Relaxed crystal structures

CsIF2 (R-3m), relaxed in r2SCAN+rVV10:
{"group": "R-3m", "cell": {"a": 4.993, "c": 17.363}, "sites": [["Cs", "3a", 0, 0, 0], ["I", "3b", 0, 0, 0.5], ["F", "6c", 0, 0, 0.3793]]}

CsIF2 (C2/m), relaxed in r2SCAN+rVV10:
{"group": "C2/m", "cell": {"a": 7.209, "b": 5.306, "c": 5.762, "beta": 97.05}, "sites": [["Cs", "2a", 0, 0, 0], ["I", "2d", 0, 0.5, 0.5], ["F", "4i", 0.3508, 0, 0.7905]]}

CsI2F3 (I4/mmm), relaxed in r2SCAN+rVV10:
{"group": "I4/mmm", "cell": {"a": 4.875, "c": 14.389}, "sites": [["Cs", "2b", 0, 0, 0.5], ["F", "2a", 0, 0, 0], ["I", "4e", 0, 0, 0.1596], ["F", "4e", 0, 0, 0.297]]}

CsI2F3 (Cmcm), relaxed in r2SCAN+rVV10:
{"group": "Cmcm", "cell": {"a": 5.275, "b": 6.976, "c": 19.101}, "sites": [["Cs", "4a", 0, 0, 0], ["F", "8f", 0, 0.3811, 0.0632], ["I", "8f", 0, 0.5422, 0.1539], ["F", "4c", 0, 0.7129, 0.25]]}

CsKI2F4 (C2/m), relaxed in r2SCAN+rVV10:
{"group": "C2/m", "cell": {"a": 7.085, "b": 4.893, "c": 11.652, "beta": 92.19}, "sites": [["Cs", "2a", 0, 0, 0], ["K", "2c", 0, 0, 0.5], ["I", "4i", 0.5107, 0, 0.7315], ["F", "4i", 0.3592, 0, 0.8838], ["F", "4i", 0.6597, 0, 0.5793]]}

CsNaI2F4 (C2/c), relaxed in r2SCAN+rVV10:
{"group": "C2/c", "cell": {"a": 12.09, "b": 8.8, "c": 6.946, "beta": 86.41}, "sites": [["Na", "4e", 0, 0.1045, 0.25], ["Cs", "4e", 0, 0.6291, 0.25], ["I", "8f", 0.7491, 0.1288, 0.7282], ["F", "8f", 0.9054, 0.079, 0.5846], ["F", "8f", 0.9059, 0.6868, 0.6355]]}

CsIF2 (P4/mmm), relaxed in r2SCAN+rVV10:
{"group": "P4/mmm", "cell": {"a": 4.052, "c": 6.815}, "sites": [["Cs", "1a", 0, 0, 0], ["I", "1d", 0.5, 0.5, 0.5], ["F", "2h", 0.5, 0.5, 0.1899]]}

CsKI2F4 (C2/c), relaxed in r2SCAN+rVV10:
{"group": "C2/c", "cell": {"a": 11.794, "b": 9.659, "c": 7.115, "beta": 91.03}, "sites": [["K", "4e", 0, 0.1175, 0.25], ["Cs", "4e", 0, 0.6271, 0.25], ["I", "8f", 0.751, 0.126, 0.7304], ["F", "8f", 0.9043, 0.1048, 0.584], ["F", "8f", 0.9002, 0.6493, 0.6212]]}
